Relaxed structures: Fm-3m BaF2(111) on Pnma YCuS2(001)

6 cells of BaF2(111) on 2 of YCuS2(001), with [1-21] along [010]; the film is strained by +4.3% and +2.6% in the plane and −2.7% along its normal. The learned potential PET-MAD placed the film on the substrate, for up to three pairs of terminations. DFT then relaxed up to 6 Å on each side of the interface, with the rest of the substrate held and the rest of the film rigid, and the same atoms of each slab alone.

The interface (36 Ba, 24 Cu, 72 F, 48 S and 24 Y atoms), relaxed in r2SCAN+rVV10:
204
Lattice="7.8602 0 0 0 13.3977 0 0 0 53.76" pbc="T T F"
Cu 2.939 6.168 6.701
Cu 6.869 6.168 6.701
S 2.943 3.986 6.998
S 6.873 3.986 6.998
S 0.977 7.311 7.09
S 4.907 7.311 7.09
Y 0.978 4.747 8.511
Y 4.908 4.747 8.511
Y 2.943 8.264 8.773
Y 6.873 8.264 8.773
Cu 0.983 0.521 9.84
Cu 4.913 0.521 9.84
S 0.977 9.412 10.134
S 4.907 9.412 10.134
S 2.945 6.092 10.231
S 6.875 6.092 10.231
S 2.948 12.848 10.214
S 6.878 12.848 10.214
S 0.981 2.71 10.283
S 4.911 2.71 10.283
Cu 0.977 7.266 11.025
Cu 4.907 7.266 11.025
Y 2.946 1.8 11.847
Y 6.876 1.8 11.847
Y 0.982 11.582 11.758
Y 4.912 11.582 11.758
Cu 2.948 6.092 12.57
Cu 6.878 6.092 12.57
S 0.983 0.514 13.343
S 4.913 0.514 13.343
S 2.948 10.664 13.29
S 6.878 10.664 13.29
S 2.948 3.965 13.422
S 6.878 3.965 13.422
S 0.983 7.213 13.369
S 4.913 7.213 13.369
Cu 2.948 12.78 14.147
Cu 6.878 12.78 14.147
Y 0.983 4.905 14.941
Y 4.913 4.905 14.941
Y 2.948 8.492 14.885
Y 6.878 8.492 14.885
Cu 0.983 0.618 15.679
Cu 4.913 0.618 15.679
S 0.983 9.433 16.405
S 4.913 9.433 16.405
S 0.983 2.734 16.537
S 4.913 2.734 16.537
S 2.948 6.185 16.458
S 6.878 6.185 16.458
S 2.948 12.884 16.483
S 6.878 12.884 16.483
Cu 0.983 7.317 17.262
Cu 4.913 7.317 17.262
Y 0.983 11.604 18
Y 4.913 11.604 18
Y 2.948 1.793 18.056
Y 6.878 1.793 18.056
Cu 2.948 6.081 18.794
Cu 6.878 6.081 18.794
S 2.948 10.664 19.519
S 6.878 10.664 19.519
S 0.983 0.514 19.572
S 4.913 0.514 19.572
S 0.983 7.213 19.598
S 4.913 7.213 19.598
S 2.948 3.965 19.651
S 6.878 3.965 19.651
Cu 2.949 12.79 20.363
Cu 6.878 12.79 20.361
Y 2.948 8.498 21.105
Y 6.879 8.508 21.121
Y 0.983 4.891 21.177
Y 4.912 4.888 21.179
Cu 0.982 0.566 21.901
Cu 4.916 0.563 21.904
S 2.947 6.156 22.748
S 6.878 6.159 22.748
S 0.997 9.422 22.661
S 4.9 9.418 22.66
S 2.948 12.772 22.693
S 6.882 12.775 22.688
S 0.991 2.703 22.809
S 4.901 2.7 22.81
Cu 0.983 7.22 23.092
Cu 4.913 7.217 23.093
Y 2.942 1.538 24.169
Y 6.88 1.543 24.17
Y 1.004 11.491 24.43
Y 4.91 11.489 24.42
S 0.923 0.574 25.821
S 4.971 0.57 25.796
S 6.889 10.507 25.797
S 2.965 10.812 26.048
Cu 6.885 12.703 26.382
Cu 2.982 13.041 26.454
F 6.625 3.027 28.246
F 2.784 0.619 28.286
F 2.635 5.186 28.272
F 6.586 7.408 28.372
F 6.693 12.199 28.356
Ba 1.336 2.999 29.032
Ba 5.272 5.23 29.029
Ba 1.311 7.415 29.048
F 2.648 9.602 28.979
Ba 5.261 9.671 28.962
Ba 5.341 0.871 29.15
Ba 1.398 11.83 29.127
F 0.12 0.805 29.91
F 3.935 2.999 29.872
F 0.037 5.169 29.881
F 4.001 7.354 29.863
F 7.78 9.721 29.866
F 4.073 11.986 29.875
F 1.368 3 31.637
F 5.296 5.205 31.641
F 1.339 7.438 31.639
F 5.287 9.675 31.616
F 5.311 0.789 31.726
F 1.372 11.913 31.699
Ba 0.069 0.758 32.512
Ba 3.966 3.004 32.506
Ba 0.038 5.216 32.493
Ba 3.971 7.467 32.46
Ba 0.033 9.675 32.479
Ba 3.997 11.902 32.481
F 2.662 0.755 33.317
F 6.592 2.988 33.317
F 2.662 5.221 33.317
F 6.592 7.454 33.317
F 2.662 9.687 33.317
F 6.592 11.92 33.317
F 0.053 0.757 35.125
F 3.984 2.99 35.125
F 0.053 5.223 35.125
F 3.984 7.456 35.125
F 0.053 9.689 35.125
F 3.984 11.922 35.125
Ba 2.668 0.756 35.95
Ba 6.598 2.989 35.95
Ba 2.668 5.222 35.95
Ba 6.598 7.455 35.95
Ba 2.668 9.688 35.95
Ba 6.598 11.921 35.95
F 5.282 0.755 36.773
F 1.352 2.988 36.773
F 5.282 5.221 36.773
F 1.352 7.454 36.773
F 5.282 9.687 36.773
F 1.352 11.92 36.773
F 2.674 0.757 38.582
F 6.604 2.99 38.582
F 2.674 5.223 38.582
F 6.604 7.456 38.582
F 2.674 9.689 38.582
F 6.604 11.922 38.582
Ba 5.288 0.756 39.406
Ba 1.358 2.989 39.406
Ba 5.288 5.222 39.406
Ba 1.358 7.455 39.406
Ba 5.288 9.688 39.406
Ba 1.358 11.921 39.406
F 0.042 0.755 40.23
F 3.972 2.988 40.23
F 0.042 5.221 40.23
F 3.972 7.454 40.23
F 0.042 9.687 40.23
F 3.972 11.92 40.23
F 5.293 0.757 42.038
F 1.363 2.99 42.038
F 5.293 5.223 42.038
F 1.363 7.456 42.038
F 5.293 9.689 42.038
F 1.363 11.922 42.038
Ba 0.04 0.756 42.877
Ba 3.97 2.989 42.877
Ba 0.04 5.222 42.877
Ba 3.97 7.455 42.877
Ba 0.04 9.688 42.877
Ba 3.97 11.921 42.877
F 2.662 0.756 43.719
F 6.592 2.989 43.719
F 2.662 5.222 43.719
F 6.592 7.455 43.719
F 2.662 9.688 43.719
F 6.592 11.921 43.719
F 0.05 0.752 45.491
F 3.98 2.985 45.491
F 0.05 5.218 45.491
F 3.98 7.451 45.491
F 0.05 9.684 45.491
F 3.98 11.917 45.491
Ba 2.664 0.749 46.322
Ba 6.594 2.982 46.322
Ba 2.664 5.215 46.322
Ba 6.594 7.448 46.322
Ba 2.664 9.681 46.322
Ba 6.594 11.914 46.322
F 5.285 0.751 47.04
F 1.355 2.984 47.04
F 5.285 5.217 47.04
F 1.355 7.45 47.04
F 5.285 9.683 47.04
F 1.355 11.916 47.04

The strained slab of Fm-3m BaF2(111) alone (36 Ba and 72 F atoms), relaxed in r2SCAN+rVV10:
108
Lattice="7.8602 0 0 0 13.3977 0 0 0 32" pbc="T T F"
F 2.675 0.756 6.639
F 6.605 2.989 6.639
F 2.675 5.222 6.639
F 6.605 7.455 6.639
F 2.675 9.688 6.639
F 6.605 11.921 6.639
Ba 5.29 0.755 7.357
Ba 1.36 2.988 7.357
Ba 5.29 5.221 7.357
Ba 1.36 7.454 7.357
Ba 5.29 9.687 7.357
Ba 1.36 11.919 7.357
F 0.047 0.754 8.187
F 3.978 2.987 8.187
F 0.047 5.22 8.187
F 3.978 7.453 8.187
F 0.047 9.686 8.187
F 3.978 11.919 8.187
F 5.297 0.756 9.959
F 1.367 2.989 9.959
F 5.297 5.222 9.959
F 1.367 7.455 9.959
F 5.297 9.688 9.959
F 1.367 11.921 9.959
Ba 0.05 0.754 10.801
Ba 3.98 2.987 10.801
Ba 0.05 5.22 10.801
Ba 3.98 7.453 10.801
Ba 0.05 9.686 10.801
Ba 3.98 11.918 10.801
F 2.665 0.754 11.638
F 6.595 2.987 11.638
F 2.665 5.22 11.638
F 6.595 7.453 11.638
F 2.665 9.685 11.638
F 6.595 11.918 11.638
F 0.056 0.756 13.446
F 3.986 2.989 13.446
F 0.056 5.222 13.446
F 3.986 7.455 13.446
F 0.056 9.688 13.446
F 3.986 11.921 13.446
Ba 2.671 0.755 14.271
Ba 6.601 2.988 14.271
Ba 2.671 5.221 14.271
Ba 6.601 7.454 14.271
Ba 2.671 9.687 14.271
Ba 6.601 11.92 14.271
F 5.285 0.754 15.094
F 1.355 2.987 15.094
F 5.285 5.22 15.094
F 1.355 7.453 15.094
F 5.285 9.685 15.094
F 1.355 11.918 15.094
F 2.676 0.756 16.903
F 6.606 2.989 16.903
F 2.676 5.222 16.903
F 6.606 7.455 16.903
F 2.676 9.688 16.903
F 6.606 11.921 16.903
Ba 5.291 0.755 17.727
Ba 1.361 2.988 17.727
Ba 5.291 5.221 17.727
Ba 1.361 7.454 17.727
Ba 5.291 9.687 17.727
Ba 1.361 11.92 17.727
F 0.045 0.754 18.551
F 3.975 2.987 18.551
F 0.045 5.22 18.551
F 3.975 7.453 18.551
F 0.045 9.685 18.551
F 3.975 11.918 18.551
F 5.296 0.756 20.359
F 1.366 2.989 20.359
F 5.296 5.222 20.359
F 1.366 7.455 20.359
F 5.296 9.688 20.359
F 1.366 11.921 20.359
Ba 0.043 0.755 21.198
Ba 3.973 2.987 21.198
Ba 0.043 5.22 21.198
Ba 3.973 7.453 21.198
Ba 0.043 9.686 21.198
Ba 3.973 11.919 21.198
F 2.665 0.755 22.04
F 6.595 2.988 22.04
F 2.665 5.221 22.04
F 6.595 7.454 22.04
F 2.665 9.687 22.04
F 6.595 11.92 22.04
F 0.053 0.751 23.812
F 3.983 2.984 23.812
F 0.053 5.217 23.812
F 3.983 7.45 23.812
F 0.053 9.683 23.812
F 3.983 11.916 23.812
Ba 2.666 0.748 24.643
Ba 6.596 2.981 24.643
Ba 2.666 5.214 24.643
Ba 6.596 7.447 24.643
Ba 2.666 9.68 24.643
Ba 6.596 11.913 24.643
F 5.288 0.75 25.361
F 1.358 2.983 25.361
F 5.288 5.216 25.361
F 1.358 7.449 25.361
F 5.288 9.682 25.361
F 1.358 11.915 25.361
